Relaxed surfaces of Ti6BN3 (P21/m)

Miller indices refer to the conventional cell with roughly a = 9.0 Å, b = 3.0 Å, c = 9.3 Å, beta = 115.4°. A slab's termination, or an adsorbate's site, needn't be the most stable one. Unless it was free, the lattice is the bulk crystal's, which may come from another functional.

A (10-3) slab (8 B, 24 N and 48 Ti atoms), relaxed in r2SCAN:
80
Lattice="3.0045 0 0 0 24.5017 0 0 0 26.7275" pbc="T T F"
Ti 2.253 1.183 7.426
Ti 0.751 3.668 7.69
Ti 2.253 16.207 7.734
Ti 2.253 6.384 8.004
N 2.253 23.866 8.151
Ti 2.253 19.185 8.296
N 0.751 20.569 8.419
N 0.751 1.856 8.631
B 0.751 17.412 8.731
Ti 2.253 21.926 8.687
N 2.253 4.448 8.811
B 2.253 13.804 8.939
Ti 0.751 9.293 9.048
N 2.253 10.661 8.955
N 0.751 7.074 9.156
Ti 0.751 12.149 9.187
Ti 0.751 24.396 9.355
Ti 0.751 15.259 9.725
Ti 2.253 2.528 10.014
Ti 0.751 5.154 10.076
Ti 2.253 17.527 10.487
Ti 2.253 7.509 10.584
Ti 0.751 20.017 10.741
Ti 2.253 10.63 11.106
N 2.253 15.58 11.201
N 0.751 12.056 11.327
Ti 2.253 22.582 11.375
B 0.751 8.887 11.547
Ti 2.253 13.459 11.468
B 2.253 5.333 11.827
N 0.751 18.134 11.798
N 2.253 20.609 12.101
Ti 0.751 0.795 12.179
N 2.253 2.236 12.187
Ti 0.751 3.649 12.403
Ti 0.751 16.134 12.432
N 0.751 23.196 12.578
Ti 0.751 6.697 12.762
Ti 2.253 18.711 13.188
Ti 2.253 9.06 13.356
Ti 0.751 21.26 13.372
Ti 0.751 11.609 13.539
Ti 2.253 23.623 13.965
N 2.253 7.124 14.15
Ti 2.253 2.17 14.325
Ti 2.253 14.186 14.295
N 0.751 3.582 14.541
Ti 2.253 5.024 14.549
N 0.751 9.711 14.626
B 0.751 0.486 14.901
N 2.253 12.186 14.929
B 2.253 21.433 15.18
Ti 0.751 16.861 15.26
Ti 0.751 7.739 15.352
N 2.253 18.264 15.401
N 0.751 14.74 15.527
Ti 0.751 19.69 15.621
Ti 2.253 10.303 15.987
Ti 0.751 22.811 16.144
Ti 0.751 12.793 16.241
Ti 2.253 0.665 16.651
Ti 0.751 3.291 16.714
Ti 2.253 15.061 17.003
Ti 2.253 5.925 17.372
Ti 2.253 18.171 17.541
N 2.253 23.246 17.571
Ti 2.253 21.027 17.68
B 0.751 16.516 17.788
N 0.751 19.659 17.773
N 0.751 1.371 17.916
Ti 0.751 8.394 18.04
B 2.253 12.909 17.997
N 2.253 3.963 18.097
N 2.253 9.752 18.309
Ti 0.751 11.136 18.432
N 0.751 6.454 18.576
Ti 0.751 23.936 18.724
Ti 2.253 2.151 19.037
Ti 0.751 14.114 18.994
Ti 0.751 4.635 19.301
